Relaxed structures: P-3m1 BaMg2Bi2(0001) on R-3c Al2O3(0001)

1 cell of BaMg2Bi2(0001) on 1 of Al2O3(0001), with [1-210] along [1-210]; the film is strained by −2.3% and −2.3% in the plane and +1.7% along its normal. The learned potential PET-MAD placed the film on the substrate, for up to three pairs of terminations. DFT then relaxed up to 6 Å on each side of the interface, with the rest of the substrate held and the rest of the film rigid, and the same atoms of each slab alone.

The strained slab of P-3m1 BaMg2Bi2(0001) alone (3 Ba, 6 Bi and 6 Mg atoms), relaxed in r2SCAN+rVV10:
15
Lattice="4.7491 0 0 -2.3745 4.1128 0 0 0 35.84" pbc="T T F"
Mg 2.369 1.368 6.556
Bi -0.003 2.737 7.189
Ba 2.37 4.108 9.524
Bi 2.372 1.365 11.767
Mg -0.003 2.735 12.729
Mg 2.371 1.364 14.728
Bi -0.003 2.736 15.691
Ba 2.371 4.107 17.922
Bi 2.372 1.365 20.152
Mg -0.003 2.735 21.114
Mg 2.371 1.364 23.113
Bi -0.003 2.736 24.077
Ba 2.369 4.11 26.321
Bi 2.371 1.365 28.655
Mg -0.006 2.734 29.284
